Relaxed structures: Pbcm PbO(100) on P-1 HfZrO4(110) [baddeleyite (110)]

3 cells of PbO(100) on 2 of HfZrO4(110), with [011] along [1-10]; the film is strained by +3.1% and −4.7% in the plane and +1.5% along its normal. The learned potential PET-MAD placed the film on the substrate, for up to three pairs of terminations. DFT then relaxed up to 6 Å on each side of the interface, with the rest of the substrate held and the rest of the film rigid, and the same atoms of each slab alone.

The interface (20 Hf, 128 O, 48 Pb and 20 Zr atoms), relaxed in r2SCAN+rVV10:
216
Lattice="0.8207 7.2366 0 -10.5893 0 0 0 0 53.76" pbc="T T F"
O -8.024 4.171 6.79
O -2.73 4.171 6.79
O -5.51 4.26 6.839
O -0.215 4.26 6.839
O -8.31 7.136 6.916
O -3.016 7.136 6.916
O -6.548 0.484 7.119
O -1.253 0.484 7.119
Zr -6.688 2.577 7.152
Zr -1.393 2.577 7.152
Hf -6.779 5.886 7.3
Hf -1.485 5.886 7.3
O -10.307 2.271 8.272
O -5.013 2.271 8.272
Hf -9.338 4.072 8.416
Hf -4.044 4.072 8.416
Zr -10.162 0.232 8.552
Zr -4.867 0.232 8.552
O -7.685 2.699 8.806
O -2.39 2.699 8.806
O -5.312 5.776 8.873
O -0.017 5.776 8.873
O -7.937 5.686 8.987
O -2.643 5.686 8.987
O -8.977 0.665 10.343
O -3.683 0.665 10.343
O -6.337 0.753 10.413
O -1.042 0.753 10.413
O -9.338 3.63 10.493
O -4.043 3.63 10.493
Zr -6.701 6.223 10.655
Zr -1.407 6.223 10.655
Hf -7.629 2.382 10.842
Hf -2.334 2.382 10.842
O -6.7 4.187 11.088
O -1.405 4.187 11.088
O -4.956 5.944 11.811
O 0.339 5.944 11.811
Hf -10.19 0.52 12.122
Hf -4.896 0.52 12.122
Zr -4.963 3.945 12.309
Zr 0.331 3.945 12.309
O -7.617 6.556 12.429
O -2.322 6.556 12.429
O -6.193 2.16 12.525
O -0.898 2.16 12.525
O -8.839 2.221 12.574
O -3.544 2.221 12.574
O -8.979 4.405 13.979
O -3.684 4.405 13.979
O -6.33 4.466 14.027
O -1.036 4.466 14.027
O -10.201 0.071 14.123
O -4.906 0.071 14.123
Zr -7.559 2.681 14.243
Zr -2.265 2.681 14.243
Hf -7.627 6.106 14.43
Hf -2.332 6.106 14.43
O -7.567 0.682 14.741
O -2.272 0.682 14.741
O -5.79 2.428 15.435
O -0.495 2.428 15.435
Hf -4.909 4.24 15.746
Hf 0.386 4.24 15.746
Zr -5.797 0.428 15.933
Zr -0.503 0.428 15.933
O -8.451 3.039 16.054
O -3.156 3.039 16.054
O -6.206 5.88 16.149
O -0.911 5.88 16.149
O -8.852 5.941 16.198
O -3.557 5.941 16.198
O -9.812 0.889 17.603
O -4.518 0.889 17.603
O -7.164 0.95 17.651
O -1.869 0.95 17.651
O -4.919 3.791 17.747
O 0.376 3.791 17.747
Zr -7.572 6.401 17.867
Zr -2.278 6.401 17.867
Hf -8.461 2.589 18.054
Hf -3.166 2.589 18.054
O -7.58 4.402 18.365
O -2.285 4.402 18.365
O -5.817 6.152 19.082
O -0.519 6.152 19.077
Hf -0.438 0.728 19.337
Hf -5.724 0.716 19.384
Zr -5.831 4.122 19.515
Zr -0.537 4.127 19.529
O -8.466 6.748 19.688
O -3.17 6.725 19.688
O -9.681 2.44 19.832
O -7.035 2.351 19.777
O -4.376 2.446 19.836
O -1.733 2.355 19.779
O -9.866 4.647 21.193
O -7.206 4.615 21.233
O -4.556 4.64 21.164
O -1.906 4.591 21.299
O -5.652 0.422 21.396
O -0.394 0.375 21.356
Zr -8.456 2.882 21.581
Zr -3.175 2.898 21.611
Hf -8.481 6.293 21.742
Hf -3.206 6.314 21.755
O -3.056 0.866 21.937
O -8.393 0.862 22.014
Hf -5.747 4.473 22.814
O -6.79 2.696 22.939
Hf -0.449 4.463 22.882
Zr -1.375 0.545 23.031
O -1.492 2.641 23.014
Zr -6.7 0.533 23.173
O -9.473 3.223 23.273
O -4.189 3.255 23.304
O -7.049 6.015 23.322
O -4.508 6.14 23.372
O -1.738 6.08 23.351
O -9.789 6.175 23.406
O -6.828 0.956 25.172
Pb -7.998 2.891 25.592
Pb -4.415 1.805 25.845
Pb -7.583 6.426 26.034
Pb -1.031 0.49 26.15
Pb -4.025 5.34 26.137
Pb -0.7 4.259 26.173
O -5.768 3.453 26.5
O -9.382 1.238 26.638
O -2.88 3.42 26.675
O -1.871 6.091 26.736
O -9.746 5.921 26.857
O -4.365 1.088 28.109
O -8.269 3.505 28.133
O -1.402 1.079 28.184
O -0.439 3.712 28.304
O -7.008 6.025 28.254
O -4.266 5.598 28.456
Pb -6.08 3.894 28.661
Pb -9.709 1.855 28.765
Pb -2.609 2.89 28.813
Pb -9.278 5.31 28.937
Pb -2.161 6.646 28.86
Pb -6.226 0.115 29.138
Pb -1.17 0.644 32.109
Pb -4.623 1.953 32.115
Pb -7.956 3.056 32.109
Pb -0.82 4.365 32.115
Pb -4.153 5.468 32.109
Pb -7.605 6.778 32.115
O -6.799 1.185 32.734
O -9.588 1.407 32.731
O -2.996 3.597 32.734
O -5.784 3.82 32.731
O -9.782 6.009 32.734
O -1.981 6.232 32.731
O -1.507 1.185 34.262
O -4.294 1.409 34.267
O -8.293 3.598 34.262
O -0.491 3.821 34.267
O -4.489 6.01 34.262
O -7.277 6.233 34.267
Pb -6.464 0.645 34.888
Pb -9.917 1.954 34.882
Pb -2.661 3.057 34.888
Pb -6.113 4.366 34.882
Pb -9.447 5.469 34.888
Pb -2.31 6.779 34.882
Pb -1.17 0.644 38.113
Pb -4.623 1.953 38.119
Pb -7.956 3.056 38.113
Pb -0.82 4.365 38.119
Pb -4.153 5.468 38.113
Pb -7.605 6.778 38.119
O -6.799 1.185 38.738
O -9.588 1.407 38.735
O -2.996 3.597 38.738
O -5.784 3.82 38.735
O -9.782 6.009 38.738
O -1.981 6.232 38.735
O -1.507 1.185 40.266
O -4.294 1.409 40.271
O -8.293 3.598 40.266
O -0.491 3.821 40.271
O -4.489 6.01 40.266
O -7.277 6.233 40.271
Pb -6.464 0.645 40.892
Pb -9.917 1.954 40.886
Pb -2.661 3.057 40.892
Pb -6.113 4.366 40.886
Pb -9.447 5.469 40.892
Pb -2.31 6.779 40.886
Pb -1.162 0.627 44.147
Pb -7.948 3.039 44.147
Pb -4.145 5.452 44.147
Pb -4.613 1.946 44.15
Pb -0.81 4.358 44.15
Pb -7.596 6.77 44.15
O -6.795 1.183 44.772
O -9.574 1.387 44.772
O -2.991 3.595 44.772
O -5.771 3.799 44.772
O -9.777 6.007 44.772
O -1.968 6.211 44.772
O -1.496 1.183 46.291
O -4.283 1.395 46.293
O -8.282 3.595 46.291
O -0.479 3.807 46.293
O -4.479 6.007 46.291
O -7.265 6.22 46.293
Pb -6.457 0.631 46.913
Pb -9.904 1.947 46.91
Pb -2.653 3.044 46.913
Pb -6.101 4.359 46.91
Pb -9.439 5.456 46.913
Pb -2.298 6.771 46.91

The strained slab of Pbcm PbO(100) alone (48 O and 48 Pb atoms), relaxed in r2SCAN+rVV10:
96
Lattice="0.8207 7.2366 0 -10.5893 0 0 0 0 34.56" pbc="T T F"
Pb -1.004 0.441 6.864
Pb -4.462 1.769 6.869
Pb -7.791 2.853 6.864
Pb -0.658 4.181 6.868
Pb -3.987 5.265 6.866
Pb -7.444 6.593 6.869
O -6.635 0.999 7.494
O -9.421 1.215 7.502
O -2.83 3.41 7.493
O -5.619 3.626 7.502
O -9.617 5.822 7.493
O -1.814 6.038 7.501
O -1.343 1 8.991
O -4.132 1.216 9.001
O -8.129 3.412 8.991
O -0.327 3.627 9
O -4.327 5.825 8.992
O -7.113 6.04 9
Pb -6.309 0.45 9.631
Pb -9.762 1.775 9.626
Pb -2.506 2.862 9.63
Pb -5.959 4.187 9.627
Pb -9.291 5.275 9.63
Pb -2.156 6.599 9.626
Pb -1.345 0.866 12.895
Pb -4.798 2.175 12.901
Pb -8.13 3.278 12.895
Pb -0.994 4.587 12.901
Pb -4.327 5.69 12.895
Pb -7.78 6.999 12.901
O -6.974 1.406 13.52
O -9.762 1.629 13.517
O -3.171 3.818 13.52
O -5.959 4.041 13.517
O 0.633 6.231 13.52
O -2.156 6.453 13.517
O -1.681 1.407 15.047
O -8.467 3.819 15.047
O -4.664 6.231 15.047
O -4.469 1.631 15.053
O -0.665 4.043 15.053
O -7.452 6.455 15.053
Pb -6.639 0.867 15.674
Pb -10.091 2.176 15.668
Pb -2.836 3.279 15.674
Pb -6.288 4.588 15.668
Pb -9.622 5.691 15.674
Pb -2.485 7 15.668
Pb -1.345 0.866 18.898
Pb -4.798 2.175 18.904
Pb -8.13 3.278 18.898
Pb -0.994 4.587 18.904
Pb -4.327 5.69 18.898
Pb -7.78 6.999 18.904
O -6.974 1.406 19.524
O -9.762 1.629 19.52
O -3.171 3.818 19.524
O -5.959 4.041 19.52
O 0.633 6.231 19.524
O -2.156 6.453 19.52
O -1.681 1.407 21.051
O -4.469 1.631 21.057
O -8.467 3.819 21.051
O -0.665 4.043 21.057
O -4.664 6.231 21.051
O -7.452 6.455 21.057
Pb -6.639 0.867 21.678
Pb -10.091 2.176 21.672
Pb -2.836 3.279 21.678
Pb -6.288 4.588 21.672
Pb -9.622 5.691 21.678
Pb -2.485 7 21.672
Pb -1.337 0.849 24.933
Pb -4.788 2.168 24.936
Pb -8.123 3.261 24.933
Pb -0.984 4.58 24.936
Pb -4.32 5.673 24.933
Pb -7.77 6.992 24.936
O -6.969 1.404 25.558
O -9.749 1.608 25.557
O -3.166 3.816 25.558
O -5.946 4.021 25.557
O 0.637 6.229 25.558
O -2.142 6.433 25.557
O -1.671 1.405 27.076
O -4.457 1.617 27.078
O -8.457 3.817 27.076
O -0.654 4.029 27.078
O -4.654 6.229 27.076
O -7.44 6.441 27.078
Pb -6.631 0.853 27.699
Pb -10.079 2.168 27.696
Pb -2.828 3.265 27.699
Pb -6.276 4.58 27.696
Pb -9.614 5.677 27.699
Pb -2.472 6.993 27.696
